Relaxed structures: P63/mmc Hf2S(0001) on Fm-3m Cu(111)

4 cells of Hf2S(0001) on 7 of Cu(111), with [2-1-10] along [2-31]; the film is strained by −0.8% and −0.8% in the plane and +0.3% along its normal. The learned potential PET-MAD placed the film on the substrate, for up to three pairs of terminations. DFT then relaxed up to 6 Å on each side of the interface, with the rest of the substrate held and the rest of the film rigid, and the same atoms of each slab alone.

The interface (42 Cu, 16 Hf and 8 S atoms), relaxed in r2SCAN+rVV10:
66
Lattice="-1.262 6.5574 0 -5.0479 -4.3716 0 0 0 35.84" pbc="T T F"
Cu -5.047 -1.462 6.731
Cu -2.523 -1.462 6.731
Cu -3.785 0.724 6.731
Cu -1.261 0.724 6.731
Cu -5.047 2.91 6.731
Cu -2.523 2.91 6.731
Cu -1.261 5.095 6.731
Cu -5.048 -2.92 8.758
Cu -3.786 -0.734 8.758
Cu -1.262 -0.734 8.758
Cu -5.048 1.452 8.758
Cu -2.524 1.452 8.758
Cu -3.786 3.638 8.758
Cu -1.262 3.638 8.758
Cu -3.781 -2.184 10.791
Cu -5.043 0.002 10.791
Cu -2.519 0.002 10.791
Cu -6.305 2.188 10.791
Cu -3.781 2.188 10.791
Cu -1.257 2.188 10.791
Cu -2.519 4.374 10.791
Cu -5.055 -1.452 12.834
Cu -2.517 -1.449 12.833
Cu -3.784 0.742 12.838
Cu -1.271 0.727 12.837
Cu -5.046 2.909 12.835
Cu -2.514 2.91 12.838
Cu -1.262 5.102 12.873
Cu -5.061 -2.946 14.844
Cu -3.807 -0.702 14.84
Cu -3.749 3.647 14.839
Cu -1.264 -0.697 14.934
Cu -5.021 1.443 14.94
Cu -2.521 1.458 14.921
Cu -1.286 3.625 14.939
Cu -3.775 -2.184 16.725
Cu -5.187 -0.168 17.049
Cu -2.752 0.06 17.017
Cu -1.189 1.973 17.028
Cu -6.088 2.156 17.05
Cu -3.621 2.362 17.018
Cu -2.598 4.594 17.042
Hf -3.816 -2.156 19.248
Hf -1.273 0.012 19.267
Hf -4.456 1.124 19.266
Hf -1.9 3.318 19.27
Hf -3.182 -0.34 21.638
Hf -0.651 1.844 21.642
Hf -3.81 2.946 21.639
Hf -1.285 5.126 21.652
S -5.07 -0.704 23.413
S -2.548 1.485 23.406
S -5.7 2.579 23.414
S -3.181 4.764 23.413
Hf -3.179 -0.337 25.18
Hf -0.655 1.848 25.18
Hf -3.81 2.941 25.18
Hf -1.286 5.127 25.18
Hf -3.814 -2.162 27.594
Hf -1.29 0.024 27.594
Hf -4.445 1.116 27.594
Hf -1.921 3.302 27.594
S -5.079 -0.709 29.144
S -2.555 1.477 29.144
S -5.71 2.57 29.144
S -3.186 4.756 29.144

The strained slab of P63/mmc Hf2S(0001) alone (16 Hf and 8 S atoms), relaxed in r2SCAN+rVV10:
24
Lattice="-1.262 6.5574 0 -5.0479 -4.3716 0 0 0 23.04" pbc="T T F"
Hf -3.818 -2.151 6.596
Hf -1.294 0.035 6.596
Hf -4.449 1.127 6.596
Hf -1.925 3.313 6.596
Hf -3.185 -0.326 8.925
Hf -0.661 1.86 8.925
Hf -3.816 2.953 8.925
Hf -1.292 5.139 8.925
S -5.078 -0.69 10.704
S -2.554 1.496 10.704
S -5.709 2.589 10.704
S -3.185 4.775 10.704
Hf -3.185 -0.327 12.477
Hf -0.661 1.859 12.477
Hf -3.816 2.952 12.477
Hf -1.293 5.138 12.477
Hf -3.821 -2.152 14.891
Hf -1.297 0.034 14.891
Hf -4.452 1.127 14.891
Hf -1.928 3.313 14.891
S -5.086 -0.698 16.441
S -2.562 1.488 16.441
S -5.717 2.581 16.441
S -3.193 4.766 16.441
